Relaxed structures from a DFT study of interstitial F at the coincidence interface of B20 CoSi(001) with Ti-terminated TiN(111)

They can include metastable forms and reference structures, such as a clean host or a free molecule. Learned potentials proposed many of the starting structures, and made any amorphous part.

A periodic cell (Co72FN45Si72Ti60), relaxed in r2SCAN with the first 54 atoms held:
250
Lattice="8.7644 0 0 -4.3822 13.1466 0 -0.7296 0.1152 23.0593" pbc="T T T"
N 1.45 0.997 18.618
N 7.294 0.954 18.637
N 2.917 3.534 18.581
N 0.014 3.611 18.566
N 5.823 3.569 18.634
N -1.472 6.168 18.585
N 1.44 6.208 18.599
N 4.365 6.162 18.616
N 4.38 0.949 18.683
N -2.945 8.817 18.679
N -0.006 8.824 18.674
N 2.901 8.774 18.662
N -1.475 11.44 18.699
N -4.361 11.509 18.673
N 1.457 11.472 18.734
Ti 2.895 5.268 19.647
Ti -1.435 2.768 19.661
Ti -1.472 7.897 19.737
Ti 2.973 10.552 19.706
Ti 0.004 0.122 19.779
Ti 2.877 0.099 19.753
Ti 4.371 2.693 19.843
Ti 1.453 2.789 19.82
Ti 5.835 5.296 19.815
Ti -0.015 5.352 19.8
Ti 4.337 7.865 19.83
Ti -2.953 10.542 19.849
Ti 1.444 7.903 19.906
Ti -0.01 10.596 19.942
Ti 1.472 13.241 19.915
Co -0.924 4.048 21.729
Co 3.558 4.154 21.725
Si 2.731 1.835 21.796
Si -1.687 6.347 21.818
Si 2.69 6.474 21.803
Si 6.923 1.785 21.872
Co -0.784 8.612 21.863
Co 3.519 8.699 21.856
Co -0.718 12.825 21.891
Co 3.406 12.785 21.879
Si -1.666 10.73 22
Si 2.469 10.727 22.034
Si 1.313 4.169 22.196
Si -3.056 12.839 22.184
Si 5.69 4.057 22.405
Si -3.041 8.518 22.393
Co 0.435 1.923 22.494
Co 0.453 6.366 22.608
Co 4.849 6.366 22.59
Si 1.326 8.508 22.609
Co 4.795 1.92 22.721
Co -3.926 10.729 22.677
Si 1.307 12.811 22.71
Co 0.402 10.696 22.89
Co -1.016 5.261 0.84
Co 3.347 5.269 0.799
Co 3.323 0.847 0.853
Co 7.776 0.885 0.939
Si -0.114 3.113 0.874
Si 4.204 3.135 0.885
Si -0.143 7.51 0.942
Si 4.263 7.53 0.925
Co -1.048 9.625 0.973
Co 3.365 9.662 1.01
Si 4.27 11.882 1.019
Si -0.179 11.899 1.05
Si 1.227 0.932 1.69
Si 1.233 5.302 1.664
Si 5.607 5.31 1.659
Si 5.593 0.941 1.775
Co 2.097 3.061 1.756
Co 6.5 3.07 1.772
Co -2.283 7.458 1.796
Co 2.111 7.454 1.803
Si -3.159 9.707 1.765
Si 1.226 9.691 1.86
Co -2.291 11.846 1.869
Co 2.109 11.851 1.901
Co -0.08 3.998 3.027
Co 4.293 4.001 3.019
Si 3.408 1.767 3.112
Si 7.812 1.773 3.131
Si -0.955 6.133 3.079
Si 3.431 6.137 3.073
Co -0.097 8.369 3.1
Co 4.299 8.383 3.092
Co -0.097 12.784 3.137
Co 4.306 12.787 3.13
Si -0.966 10.534 3.184
Si 3.438 10.545 3.197
Si 2.056 3.954 3.889
Si 6.443 3.958 3.89
Co 1.184 6.199 3.946
Co 5.564 6.197 3.936
Si -2.318 8.35 3.94
Co 1.192 1.813 3.989
Co 5.561 1.813 3.988
Si 2.067 8.345 3.952
Co -3.193 10.594 4.037
Co 1.179 10.596 4.048
Si -2.332 12.733 3.989
Si 2.056 12.735 4.004
Co -0.987 5.283 5.211
Co 3.384 5.28 5.202
Co 3.376 0.908 5.291
Co 7.775 0.909 5.291
Si -0.124 3.138 5.282
Si 4.247 3.137 5.274
Si -0.116 7.537 5.306
Si 4.272 7.541 5.293
Co -0.999 9.684 5.311
Co 3.382 9.684 5.308
Si -0.131 11.918 5.387
Si 4.262 11.921 5.385
Si 5.644 5.327 6.037
Co 6.512 3.075 6.128
Si 1.251 5.341 6.067
Co -2.252 7.506 6.141
Si 1.237 0.962 6.173
Si 5.631 0.955 6.155
Co 2.116 3.082 6.152
Co 2.113 7.512 6.151
Si -3.121 9.75 6.172
Si 1.249 9.753 6.181
Co -2.267 11.876 6.262
Co 2.121 11.881 6.25
Co -0.044 4.021 7.382
Co 4.35 4.017 7.371
Si 3.443 6.177 7.377
Co 4.33 8.437 7.432
Si 3.436 1.791 7.534
Si -0.912 6.174 7.453
Co -0.057 8.423 7.456
Co -4.438 12.811 7.53
Co -0.048 12.807 7.517
Si 7.843 1.792 7.589
Si -0.934 10.573 7.615
Si 3.453 10.584 7.601
Si 6.537 3.968 8.21
Co 5.604 6.231 8.167
Si 2.054 3.972 8.251
Co 1.197 6.246 8.274
Si -2.264 8.364 8.308
Si 2.083 8.382 8.304
Co 5.625 1.847 8.361
Co 1.206 10.62 8.439
Si -2.324 12.742 8.416
Si 2.107 12.764 8.416
Co 1.176 1.878 8.453
Co -3.187 10.602 8.469
Co 3.418 5.3 9.409
Co -0.875 5.239 9.585
Si 4.313 7.519 9.614
Co 3.401 0.918 9.668
Si 4.292 3.195 9.69
Co -0.938 9.614 9.74
Co 3.428 9.631 9.708
Co 7.798 0.912 9.845
Si -0.046 7.476 9.899
Si -0.098 11.925 9.973
Si 5.636 5.259 10.107
Si 4.285 11.809 10.12
Si -0.064 3.143 10.231
Si 1.335 5.3 10.342
Co -2.228 7.283 10.426
Co 2.187 7.42 10.43
Si 5.558 1.075 10.504
Co 2.253 3.182 10.493
Co 6.406 3.246 10.473
Si -3.095 9.488 10.534
Si 1.29 9.622 10.527
Si 1.321 0.988 10.571
Co -2.245 11.798 10.632
Co 2.063 11.923 10.628
F 4.304 6.162 11.854
Ti 4.384 8.1 12.43
Ti 2.895 0.067 12.54
Ti 4.37 2.655 12.474
Ti -0.07 5.318 12.478
Ti 2.731 5.251 12.501
Ti -1.523 8.048 12.531
Ti -0.018 10.62 12.526
Ti -4.404 13.129 12.513
Ti 1.398 2.639 12.637
Ti 7.291 2.606 12.586
Ti 5.922 5.297 12.616
Ti 1.44 8.015 12.612
Ti 2.901 10.58 12.569
Ti -2.953 10.656 12.712
Ti 1.47 13.143 12.699
N 2.906 1.807 13.701
N 5.821 1.798 13.746
N -1.456 4.38 13.709
N 1.388 4.428 13.723
N 4.359 4.417 13.652
N -0.046 7.081 13.662
N 2.884 7.102 13.71
N 5.813 7.127 13.698
N -1.484 9.754 13.736
N -0.027 12.338 13.734
N -0.027 1.756 13.755
N 1.443 9.748 13.772
N 4.349 9.722 13.767
N 2.92 12.307 13.796
N -2.935 12.383 13.78
Ti 1.444 0.932 14.948
Ti 4.356 0.943 14.948
Ti 5.814 3.535 14.906
Ti -0.04 3.596 14.935
Ti 2.919 3.553 14.896
Ti -1.479 6.195 14.9
Ti 1.413 6.193 14.897
Ti 4.337 6.199 14.884
Ti -2.941 8.834 14.948
Ti -0.035 8.837 14.927
Ti 7.299 0.926 14.965
Ti 2.897 8.832 14.955
Ti 1.426 11.44 14.968
Ti -1.45 11.465 14.965
Ti 4.353 11.463 14.987
N 2.902 5.33 16.134
N 5.818 5.329 16.141
N 1.454 2.697 16.172
N 4.365 2.691 16.16
N 7.277 2.685 16.172
N -0.025 5.339 16.161
N -1.483 7.956 16.177
N 1.435 7.963 16.182
N 4.362 7.952 16.174
N -2.931 10.582 16.224
N -0.018 10.575 16.226
N 2.902 10.573 16.218
N -4.394 13.211 16.211
N -1.463 13.203 16.208
N 1.435 13.2 16.22
Ti 0.004 1.822 17.413
Ti 2.916 1.826 17.424
Ti 5.817 1.81 17.425
Ti 1.439 4.443 17.361
Ti 4.387 4.443 17.403
Ti -1.485 4.468 17.4
Ti -0.009 7.08 17.41
Ti 2.902 7.088 17.421
Ti 5.813 7.073 17.421
Ti -2.936 12.321 17.434
Ti -1.469 9.72 17.484
Ti 1.432 9.713 17.483
Ti 4.371 9.702 17.468
Ti 0.003 12.325 17.511
Ti 2.905 12.35 17.473

A periodic cell (Co72FN45Si72Ti60), relaxed in r2SCAN with the first 54 atoms held:
250
Lattice="8.7644 0 0 -4.3822 13.1466 0 -0.7296 0.1152 23.0593" pbc="T T T"
N 1.45 0.997 18.618
N 7.294 0.954 18.637
N 2.917 3.534 18.581
N 0.014 3.611 18.566
N 5.823 3.569 18.634
N -1.472 6.168 18.585
N 1.44 6.208 18.599
N 4.365 6.162 18.616
N 4.38 0.949 18.683
N -2.945 8.817 18.679
N -0.006 8.824 18.674
N 2.901 8.774 18.662
N -1.475 11.44 18.699
N -4.361 11.509 18.673
N 1.457 11.472 18.734
Ti 2.895 5.268 19.647
Ti -1.435 2.768 19.661
Ti -1.472 7.897 19.737
Ti 2.973 10.552 19.706
Ti 0.004 0.122 19.779
Ti 2.877 0.099 19.753
Ti 4.371 2.693 19.843
Ti 1.453 2.789 19.82
Ti 5.835 5.296 19.815
Ti -0.015 5.352 19.8
Ti 4.337 7.865 19.83
Ti -2.953 10.542 19.849
Ti 1.444 7.903 19.906
Ti -0.01 10.596 19.942
Ti 1.472 13.241 19.915
Co -0.924 4.048 21.729
Co 3.558 4.154 21.725
Si 2.731 1.835 21.796
Si -1.687 6.347 21.818
Si 2.69 6.474 21.803
Si 6.923 1.785 21.872
Co -0.784 8.612 21.863
Co 3.519 8.699 21.856
Co -0.718 12.825 21.891
Co 3.406 12.785 21.879
Si -1.666 10.73 22
Si 2.469 10.727 22.034
Si 1.313 4.169 22.196
Si -3.056 12.839 22.184
Si 5.69 4.057 22.405
Si -3.041 8.518 22.393
Co 0.435 1.923 22.494
Co 0.453 6.366 22.608
Co 4.849 6.366 22.59
Si 1.326 8.508 22.609
Co 4.795 1.92 22.721
Co -3.926 10.729 22.677
Si 1.307 12.811 22.71
Co 0.402 10.696 22.89
Co -1.034 5.263 0.841
Co 3.331 5.269 0.8
Co 3.308 0.847 0.852
Co 7.758 0.887 0.941
Si -0.132 3.112 0.873
Si 4.188 3.134 0.882
Si -0.159 7.508 0.941
Si 4.247 7.528 0.925
Co -1.064 9.626 0.972
Co 3.348 9.662 1.012
Si -0.195 11.897 1.048
Si 4.252 11.881 1.018
Si 1.207 0.932 1.69
Si 1.212 5.301 1.665
Si 5.585 5.31 1.66
Si 5.571 0.941 1.776
Co 2.076 3.062 1.751
Co 6.477 3.072 1.772
Co -2.305 7.459 1.795
Co 2.091 7.454 1.802
Si -3.179 9.705 1.766
Si 1.203 9.69 1.861
Co -2.311 11.848 1.864
Co 2.087 11.851 1.9
Co -0.115 3.999 3.025
Co 4.259 4.003 3.017
Si 3.375 1.767 3.112
Si 7.778 1.773 3.131
Si -0.99 6.133 3.08
Si 3.4 6.137 3.075
Co -0.132 8.37 3.098
Co 4.266 8.385 3.091
Co -0.13 12.786 3.134
Co 4.272 12.789 3.127
Si -1 10.534 3.183
Si 3.405 10.545 3.197
Si 2.019 3.953 3.885
Si 6.401 3.958 3.892
Co 1.146 6.199 3.945
Co 5.527 6.198 3.944
Si -2.356 8.348 3.941
Si 2.031 8.345 3.95
Co 1.154 1.815 3.987
Co 5.523 1.816 3.99
Co -3.229 10.596 4.037
Co 1.141 10.598 4.047
Si -2.369 12.734 3.984
Si 2.017 12.735 4.001
Co -1.045 5.284 5.213
Co 3.336 5.281 5.205
Co 3.329 0.909 5.29
Co 7.723 0.912 5.291
Si -0.18 3.136 5.275
Si 4.2 3.138 5.273
Si -0.168 7.535 5.3
Si 4.221 7.542 5.293
Co -1.051 9.686 5.311
Co 3.337 9.689 5.308
Si -0.177 11.92 5.383
Si 4.214 11.924 5.382
Co 2.063 3.079 6.142
Co 6.453 3.081 6.139
Si 1.196 5.337 6.056
Si 5.584 5.33 6.059
Co 2.065 7.514 6.144
Si 1.182 0.964 6.169
Si 5.58 0.958 6.158
Co -2.315 7.506 6.153
Si -3.181 9.754 6.173
Si 1.203 9.757 6.177
Co 2.072 11.885 6.249
Co -2.321 11.883 6.256
Co -0.11 4.012 7.362
Co 4.261 4.015 7.374
Si -0.999 6.162 7.434
Si 3.389 6.181 7.389
Co -0.127 8.433 7.437
Co 4.264 8.434 7.441
Si 3.373 1.788 7.527
Co -0.105 12.811 7.514
Co 4.263 12.82 7.527
Si 7.773 1.799 7.595
Si -0.994 10.585 7.604
Si 3.393 10.587 7.604
Si 1.98 3.967 8.234
Si 6.419 3.985 8.237
Co 1.135 6.24 8.232
Co 5.521 6.207 8.226
Si -2.354 8.382 8.301
Si 2.031 8.383 8.295
Co 5.557 1.851 8.368
Co 1.147 10.624 8.434
Si -2.387 12.752 8.409
Si 2.049 12.768 8.419
Co 1.104 1.884 8.458
Co -3.251 10.618 8.463
Co 3.293 5.298 9.437
Co -0.981 5.231 9.499
Co 3.33 0.929 9.665
Si 4.199 3.184 9.682
Si -0.128 7.545 9.66
Si 4.214 7.5 9.676
Co 3.351 9.631 9.714
Co -0.998 9.661 9.733
Co 7.729 0.918 9.865
Si -0.159 11.934 9.968
Si 4.222 11.818 10.121
Si -0.155 3.163 10.199
Si 1.23 5.329 10.304
Si 5.337 5.292 10.29
Co -2.362 7.39 10.336
Co 2.101 7.396 10.442
Si 5.482 1.074 10.51
Co 2.154 3.209 10.504
Co 6.321 3.268 10.48
Si -3.176 9.524 10.528
Si 1.219 9.608 10.532
Si 1.258 0.994 10.571
Co -2.306 11.819 10.63
Co 1.999 11.915 10.627
F -1.336 6.282 11.793
Ti 2.923 5.312 12.413
Ti 4.373 8.024 12.43
Ti 2.901 0.068 12.527
Ti 4.396 2.647 12.471
Ti 0.054 5.084 12.502
Ti -1.517 8.141 12.538
Ti -0.019 10.624 12.538
Ti -4.401 13.135 12.531
Ti 1.427 2.619 12.636
Ti 7.306 2.612 12.583
Ti 1.433 8.003 12.626
Ti 2.905 10.57 12.552
Ti 5.862 5.308 12.681
Ti -2.951 10.664 12.715
Ti 1.48 13.146 12.697
N 4.362 4.416 13.649
N 2.932 1.8 13.705
N 5.831 1.803 13.747
N -1.445 4.38 13.721
N 1.491 4.434 13.708
N -0.012 7.084 13.711
N 2.917 7.079 13.662
N 5.832 7.129 13.685
N -0.018 12.347 13.739
N -0.013 1.753 13.763
N 1.453 9.75 13.768
N 4.356 9.708 13.754
N -1.478 9.772 13.757
N 2.926 12.3 13.791
N -2.928 12.384 13.785
Ti 5.829 3.542 14.909
Ti 2.945 3.572 14.867
Ti -1.449 6.219 14.915
Ti 1.474 6.197 14.885
Ti 4.359 6.195 14.879
Ti -2.939 8.831 14.944
Ti 2.919 8.82 14.928
Ti 1.459 0.927 14.955
Ti 4.366 0.949 14.955
Ti 7.303 0.922 14.965
Ti -0.018 3.562 14.957
Ti -0.015 8.868 14.96
Ti 1.442 11.439 14.965
Ti -1.446 11.463 14.961
Ti 4.357 11.469 14.994
N -0.003 5.337 16.15
N 2.919 5.329 16.133
N 5.829 5.33 16.145
N 1.47 2.696 16.172
N 4.378 2.688 16.167
N 7.289 2.687 16.169
N -1.474 7.959 16.181
N 1.446 7.959 16.178
N 4.37 7.951 16.171
N -2.927 10.583 16.224
N -0.009 10.583 16.231
N 2.909 10.567 16.214
N -4.388 13.208 16.21
N -1.457 13.205 16.211
N 1.443 13.2 16.221
Ti 0.007 1.818 17.411
Ti 2.915 1.828 17.427
Ti 5.829 1.81 17.428
Ti 1.443 4.441 17.359
Ti 4.39 4.44 17.401
Ti -1.481 4.469 17.406
Ti -0.002 7.077 17.416
Ti 2.909 7.09 17.418
Ti 5.818 7.073 17.423
Ti -2.931 12.322 17.439
Ti -1.467 9.718 17.485
Ti 1.439 9.713 17.485
Ti 4.374 9.702 17.466
Ti 0.005 12.324 17.505
Ti 2.906 12.352 17.476

A periodic cell (Co72FN45Si72Ti60), relaxed in r2SCAN with the first 54 atoms held:
250
Lattice="8.7644 0 0 -4.3822 13.1466 0 -0.7296 0.1152 23.0593" pbc="T T T"
N 1.45 0.997 18.618
N 7.294 0.954 18.637
N 2.917 3.534 18.581
N 0.014 3.611 18.566
N 5.823 3.569 18.634
N -1.472 6.168 18.585
N 1.44 6.208 18.599
N 4.365 6.162 18.616
N 4.38 0.949 18.683
N -2.945 8.817 18.679
N -0.006 8.824 18.674
N 2.901 8.774 18.662
N -1.475 11.44 18.699
N -4.361 11.509 18.673
N 1.457 11.472 18.734
Ti 2.895 5.268 19.647
Ti -1.435 2.768 19.661
Ti -1.472 7.897 19.737
Ti 2.973 10.552 19.706
Ti 0.004 0.122 19.779
Ti 2.877 0.099 19.753
Ti 4.371 2.693 19.843
Ti 1.453 2.789 19.82
Ti 5.835 5.296 19.815
Ti -0.015 5.352 19.8
Ti 4.337 7.865 19.83
Ti -2.953 10.542 19.849
Ti 1.444 7.903 19.906
Ti -0.01 10.596 19.942
Ti 1.472 13.241 19.915
Co -0.924 4.048 21.729
Co 3.558 4.154 21.725
Si 2.731 1.835 21.796
Si -1.687 6.347 21.818
Si 2.69 6.474 21.803
Si 6.923 1.785 21.872
Co -0.784 8.612 21.863
Co 3.519 8.699 21.856
Co -0.718 12.825 21.891
Co 3.406 12.785 21.879
Si -1.666 10.73 22
Si 2.469 10.727 22.034
Si 1.313 4.169 22.196
Si -3.056 12.839 22.184
Si 5.69 4.057 22.405
Si -3.041 8.518 22.393
Co 0.435 1.923 22.494
Co 0.453 6.366 22.608
Co 4.849 6.366 22.59
Si 1.326 8.508 22.609
Co 4.795 1.92 22.721
Co -3.926 10.729 22.677
Si 1.307 12.811 22.71
Co 0.402 10.696 22.89
Co -1.029 5.256 0.841
Co 3.335 5.263 0.8
Co 3.312 0.842 0.851
Co 7.763 0.882 0.94
Si -0.128 3.107 0.874
Si 4.191 3.129 0.883
Si -0.156 7.501 0.942
Si 4.25 7.521 0.926
Co -1.06 9.618 0.971
Co 3.353 9.655 1.01
Si -0.192 11.892 1.048
Si 4.256 11.875 1.018
Si 1.212 0.923 1.689
Si 1.216 5.292 1.665
Si 5.59 5.3 1.661
Si 5.577 0.932 1.774
Co 2.082 3.053 1.753
Co 6.483 3.063 1.773
Co -2.299 7.446 1.796
Co 2.096 7.442 1.803
Si -3.175 9.694 1.765
Si 1.208 9.677 1.858
Co -2.306 11.836 1.863
Co 2.093 11.84 1.898
Co -0.106 3.986 3.029
Co 4.268 3.99 3.021
Si 3.383 1.754 3.11
Si 7.787 1.761 3.131
Si -0.982 6.117 3.083
Si 3.406 6.122 3.079
Co -0.122 8.353 3.1
Co 4.273 8.368 3.093
Co -0.121 12.772 3.133
Co 4.281 12.774 3.126
Si -0.992 10.518 3.18
Si 3.413 10.529 3.196
Si 2.026 3.938 3.889
Si 6.413 3.94 3.895
Co 5.537 6.177 3.947
Si -2.349 8.327 3.942
Co 1.163 1.799 3.988
Co 5.534 1.8 3.989
Co 1.156 6.179 3.951
Si 2.038 8.323 3.953
Co -3.221 10.574 4.035
Co 1.152 10.575 4.043
Si -2.361 12.715 3.982
Si 2.028 12.717 3.998
Co -1.027 5.259 5.221
Co 3.345 5.26 5.21
Co 3.342 0.888 5.284
Co 7.739 0.892 5.286
Si -0.164 3.118 5.288
Si 4.212 3.118 5.272
Si -0.161 7.506 5.3
Si 4.23 7.514 5.296
Co -1.04 9.659 5.303
Co 3.35 9.661 5.304
Si -0.166 11.894 5.375
Si 4.227 11.899 5.376
Si 5.596 0.93 6.147
Co 2.075 3.059 6.145
Co 6.472 3.058 6.144
Si 1.206 5.312 6.074
Si 5.599 5.303 6.058
Si 1.197 0.935 6.162
Co -2.304 7.469 6.154
Co 2.076 7.477 6.153
Si -3.166 9.719 6.17
Si 1.217 9.725 6.171
Co -2.307 11.85 6.248
Co 2.087 11.854 6.239
Co -0.1 3.994 7.402
Co 4.289 3.991 7.374
Si 3.403 6.151 7.405
Co -0.119 8.392 7.423
Co 4.281 8.399 7.442
Si 3.39 1.753 7.513
Si -0.991 6.117 7.457
Co -4.486 12.788 7.516
Co -0.085 12.774 7.501
Si 7.791 1.765 7.591
Si -0.979 10.546 7.594
Si 3.414 10.555 7.594
Si 2.007 3.928 8.239
Co 5.539 6.168 8.238
Co 5.579 1.802 8.348
Si 6.447 3.95 8.257
Co 1.147 6.195 8.293
Si -2.35 8.335 8.312
Si 2.042 8.349 8.3
Co 1.127 1.837 8.438
Co 1.166 10.587 8.418
Si -2.376 12.707 8.398
Si 2.07 12.726 8.409
Co -3.233 10.579 8.461
Co 3.343 5.241 9.442
Co 3.346 0.875 9.635
Si 4.244 3.136 9.649
Co -1.004 5.218 9.614
Si -0.192 7.481 9.595
Si 4.259 7.463 9.696
Co -0.989 9.597 9.722
Co 3.386 9.61 9.699
Co 7.747 0.871 9.858
Si -0.144 11.881 9.945
Si 4.242 11.775 10.146
Si -0.127 3.111 10.168
Si 5.417 5.24 10.309
Si 1.278 5.208 10.354
Co -2.393 7.289 10.412
Co 2.208 7.355 10.396
Si 5.479 1.013 10.485
Co 2.212 3.115 10.462
Co 6.34 3.171 10.473
Si -3.15 9.474 10.535
Si 1.254 9.57 10.513
Si 1.278 0.955 10.557
Co -2.28 11.783 10.625
Co 2.005 11.881 10.62
F -0.053 7.172 11.589
Ti 4.389 2.676 12.441
Ti 2.906 5.332 12.41
Ti 4.356 8.024 12.433
Ti 2.906 0.08 12.516
Ti -0.015 10.622 12.535
Ti -4.394 13.139 12.526
Ti 1.413 2.676 12.604
Ti 7.31 2.654 12.578
Ti -0.019 5.335 12.569
Ti -1.548 8.045 12.582
Ti 2.904 10.573 12.562
Ti 5.889 5.356 12.661
Ti 1.447 8.014 12.657
Ti -2.95 10.658 12.708
Ti 1.484 13.155 12.694
N 4.379 4.446 13.626
N -0.015 1.777 13.74
N 2.922 1.824 13.674
N 5.833 1.816 13.723
N -1.448 4.408 13.7
N 1.455 4.472 13.68
N 2.915 7.094 13.681
N 5.812 7.141 13.71
N -1.485 9.755 13.744
N -0.02 12.351 13.722
N 1.451 9.75 13.775
N 4.356 9.715 13.758
N 2.929 12.308 13.786
N -2.928 12.389 13.772
N -0.021 7.097 13.858
Ti 1.457 0.947 14.934
Ti 4.364 0.958 14.943
Ti -0.023 3.587 14.94
Ti 2.935 3.583 14.855
Ti 5.828 3.551 14.891
Ti -1.485 6.191 14.941
Ti 1.476 6.188 14.907
Ti 4.353 6.206 14.87
Ti 2.918 8.833 14.948
Ti 7.307 0.934 14.955
Ti -2.942 8.839 14.954
Ti -0.025 8.862 14.966
Ti 1.436 11.447 14.96
Ti -1.447 11.478 14.958
Ti 4.357 11.479 14.989
N 2.921 5.329 16.138
N 1.468 2.706 16.158
N 4.371 2.697 16.151
N 7.287 2.697 16.162
N -0.008 5.337 16.16
N 5.82 5.331 16.156
N -1.484 7.966 16.198
N 1.449 7.97 16.198
N 4.366 7.955 16.179
N -2.928 10.588 16.222
N -0.014 10.587 16.232
N 2.907 10.577 16.215
N -4.388 13.218 16.202
N -1.458 13.214 16.2
N 1.442 13.21 16.211
Ti 0.007 1.822 17.406
Ti 2.916 1.829 17.419
Ti 5.825 1.814 17.423
Ti 1.443 4.439 17.362
Ti 4.39 4.442 17.397
Ti -1.482 4.466 17.411
Ti -0.003 7.084 17.422
Ti 2.909 7.093 17.428
Ti 5.814 7.08 17.434
Ti -2.933 12.326 17.431
Ti -1.469 9.725 17.491
Ti 1.437 9.72 17.491
Ti 4.373 9.709 17.47
Ti 0.005 12.327 17.503
Ti 2.905 12.355 17.472
